Relaxed structures: I4/mmm Pt2Si(112) on I41/amd TaBO4(100)

3 cells of Pt2Si(112) on 2 of TaBO4(100), with [1-10] along [001]; the film is strained by +1.5% and −1.5% in the plane and −0.1% along its normal. The learned potential PET-MAD placed the film on the substrate, for up to three pairs of terminations. DFT then relaxed up to 6 Å on each side of the interface, with the rest of the substrate held and the rest of the film rigid, and the same atoms of each slab alone.

The interface (24 B, 96 O, 36 Pt, 18 Si and 24 Ta atoms), relaxed in r2SCAN+rVV10:
198
Lattice="5.4864 0 0 0 12.4062 0 0 0 43.2" pbc="T T F"
O 5.196 0 6.737
O 4.406 3.1 6.736
O 5.196 6.203 6.737
O 4.406 9.304 6.736
O 3.119 1.083 7.688
O 0.998 2.015 7.685
B 5.465 3.099 7.694
O 0.997 4.185 7.683
O 3.12 5.117 7.687
B 4.138 6.201 7.695
O 3.119 7.286 7.688
O 0.998 8.218 7.685
B 5.465 9.302 7.694
O 0.997 10.388 7.683
O 3.12 11.32 7.687
B 4.138 12.405 7.695
Ta 2.833 3.101 7.869
Ta 1.284 6.201 7.87
Ta 2.833 9.304 7.869
Ta 1.284 12.404 7.87
O 5.026 -0.001 8.969
O 4.577 3.1 8.97
O 5.026 6.202 8.969
O 4.577 9.303 8.97
O 2.346 3.103 9.821
O 1.769 6.202 9.822
O 2.346 9.306 9.821
O 1.769 12.405 9.822
B 2.739 -0.001 10.941
Ta 5.477 0 10.937
O 3.693 1.11 10.945
O 0.422 1.991 10.948
B 1.377 3.101 10.942
Ta 4.126 3.101 10.937
O 0.422 4.211 10.947
O 3.693 5.092 10.946
B 2.739 6.202 10.941
Ta 5.477 6.203 10.937
O 3.693 7.313 10.945
O 0.422 8.194 10.948
B 1.377 9.304 10.942
Ta 4.126 9.304 10.937
O 0.422 10.414 10.947
O 3.693 11.295 10.946
O 1.782 0 12.049
O 2.333 3.102 12.049
O 1.782 6.203 12.049
O 2.333 9.305 12.049
O 5.076 0 12.929
O 4.526 3.102 12.929
O 5.076 6.203 12.929
O 4.526 9.305 12.929
Ta 1.372 0 14.04
B 4.115 0 14.04
O 3.154 1.111 14.04
O 0.961 1.991 14.04
B 0 3.102 14.04
Ta 2.743 3.102 14.04
O 0.961 4.212 14.04
O 3.154 5.093 14.04
Ta 1.372 6.203 14.04
B 4.115 6.203 14.04
O 3.154 7.314 14.04
O 0.961 8.194 14.04
B 0 9.305 14.04
Ta 2.743 9.305 14.04
O 0.961 10.415 14.04
O 3.154 11.296 14.04
O 5.076 0 15.15
O 4.526 3.102 15.15
O 5.076 6.203 15.15
O 4.526 9.305 15.15
O 1.782 0 16.031
O 2.333 3.102 16.031
O 1.782 6.203 16.031
O 2.333 9.305 16.031
Ta 0 0 17.142
B 2.743 0 17.142
O 3.704 1.111 17.142
O 0.411 1.991 17.142
B 1.372 3.102 17.142
Ta 4.115 3.102 17.142
O 0.411 4.212 17.142
O 3.704 5.093 17.142
Ta 0 6.203 17.142
B 2.743 6.203 17.142
O 3.704 7.314 17.142
O 0.411 8.194 17.142
B 1.372 9.305 17.142
Ta 4.115 9.305 17.142
O 0.411 10.415 17.142
O 3.704 11.296 17.142
O 1.782 0 18.252
O 2.333 3.102 18.252
O 1.782 6.203 18.252
O 2.333 9.305 18.252
O 5.076 0 19.133
O 4.526 3.102 19.133
O 5.076 6.203 19.133
O 4.526 9.305 19.133
B 4.115 0.003 20.244
O 3.158 1.115 20.243
O 0.961 1.994 20.231
B 0.013 3.102 20.217
Ta 2.736 3.102 20.23
O 0.96 4.212 20.232
O 3.159 5.09 20.247
Ta 1.373 6.214 20.243
B 4.116 6.202 20.246
O 3.159 7.311 20.24
O 0.955 8.194 20.244
O 0.955 10.415 20.246
O 3.16 11.298 20.241
Ta 1.371 12.396 20.239
Ta 2.746 9.305 20.252
B 5.478 9.304 20.256
O 4.532 3.104 21.335
O 5.085 0.007 21.357
O 5.085 6.202 21.363
O 4.511 9.301 21.368
O 2.329 3.107 22.225
O 1.793 6.225 22.223
O 2.304 9.302 22.225
O 1.795 12.391 22.212
O 3.723 1.124 23.302
Ta 4.144 3.104 23.266
O 3.72 5.086 23.313
Ta 0.029 0.007 23.352
B 2.729 0.022 23.353
O 0.426 2.014 23.367
B 1.4 3.1 23.357
O 0.427 4.192 23.371
Ta 0.026 6.203 23.359
B 2.722 6.184 23.37
O 0.366 8.198 23.39
B 1.335 9.315 23.354
Ta 4.054 9.31 23.41
O 0.357 10.417 23.369
O 3.711 11.331 23.422
O 3.702 7.288 23.45
O 1.733 0.045 24.403
O 2.45 3.089 24.436
O 1.723 6.146 24.424
O 2.288 9.357 24.402
Si 3.139 3.041 26.101
Pt 4.691 1.041 26.329
Pt 4.658 5.051 26.328
Pt 4.71 9.232 26.322
Pt 1.965 0.881 26.43
Pt 1.925 5.183 26.425
Si 3.521 7.127 26.497
Pt 2 9.052 26.457
Si 3.595 11.334 26.486
Si 0.669 1.033 28.345
Pt 2.045 3.067 28.288
Pt 4.781 3.064 28.336
Si 0.641 5.106 28.35
Si 0.725 9.276 28.376
Pt 2.128 11.297 28.408
Pt 2.09 7.211 28.474
Pt 4.878 7.21 28.451
Pt 4.913 11.347 28.458
Si 3.427 3.11 30.344
Pt 2.063 1.069 30.363
Pt 4.798 1.066 30.387
Pt 2.057 5.146 30.363
Pt 4.79 5.161 30.39
Si 3.452 7.237 30.412
Pt 2.091 9.323 30.426
Pt 4.817 9.319 30.403
Si 3.448 11.401 30.395
Si 0.695 1.089 32.397
Pt 2.062 3.157 32.392
Pt 4.814 3.158 32.392
Si 0.695 5.225 32.397
Pt 2.062 7.293 32.392
Pt 4.814 7.293 32.392
Si 0.695 9.36 32.397
Pt 2.062 11.428 32.392
Pt 4.814 11.429 32.392
Pt 2.075 1.157 34.389
Pt 4.801 1.155 34.389
Si 3.439 3.218 34.437
Pt 2.075 5.292 34.389
Pt 4.801 5.291 34.389
Si 3.439 7.353 34.437
Pt 2.075 9.428 34.389
Pt 4.801 9.426 34.389
Si 3.439 11.489 34.437
Pt 2.041 3.257 36.337
Pt 4.846 3.254 36.334
Pt 2.041 7.392 36.337
Pt 4.846 7.39 36.334
Pt 2.041 11.527 36.337
Pt 4.846 11.525 36.334
Si 0.699 1.188 36.452
Si 0.699 5.323 36.452
Si 0.699 9.459 36.452

The strained slab of I4/mmm Pt2Si(112) alone (36 Pt and 18 Si atoms), relaxed in r2SCAN+rVV10:
54
Lattice="5.4864 0 0 0 12.4062 0 0 0 24" pbc="T T F"
Si 3.395 3.187 6.954
Si 3.395 7.322 6.954
Si 3.395 11.458 6.954
Pt 2.068 1.119 7.089
Pt 4.721 1.119 7.089
Pt 2.068 5.254 7.089
Pt 4.721 5.254 7.089
Pt 2.068 9.39 7.089
Pt 4.721 9.39 7.089
Si 0.651 1.127 8.99
Pt 2.01 3.195 9.017
Pt 4.78 3.195 9.017
Si 0.651 5.263 8.99
Pt 2.01 7.33 9.017
Pt 4.78 7.33 9.017
Si 0.651 9.398 8.99
Pt 2.01 11.466 9.017
Pt 4.78 11.466 9.017
Pt 2.029 1.143 11.008
Pt 4.76 1.143 11.008
Si 3.394 3.211 10.99
Pt 2.029 5.278 11.008
Pt 4.76 5.278 11.008
Si 3.394 7.347 10.99
Pt 2.029 9.413 11.008
Pt 4.76 9.414 11.008
Si 3.394 11.482 10.99
Si 0.651 1.161 13.011
Pt 2.018 3.228 13.006
Pt 4.77 3.229 13.007
Si 0.651 5.296 13.011
Pt 2.018 7.364 13.006
Pt 4.77 7.364 13.007
Si 0.651 9.431 13.011
Pt 2.018 11.499 13.006
Pt 4.77 11.5 13.007
Pt 2.031 1.228 15.003
Pt 4.757 1.227 15.003
Pt 2.031 5.364 15.003
Pt 4.757 5.362 15.003
Pt 2.031 9.499 15.003
Pt 4.757 9.497 15.003
Si 3.396 3.289 15.051
Si 3.396 7.424 15.051
Si 3.396 11.56 15.051
Pt 4.802 3.325 16.949
Pt 4.802 7.461 16.949
Pt 4.802 11.596 16.949
Pt 1.997 3.328 16.951
Pt 1.997 7.463 16.951
Pt 1.997 11.598 16.951
Si 0.655 1.259 17.066
Si 0.655 5.394 17.066
Si 0.655 9.53 17.066
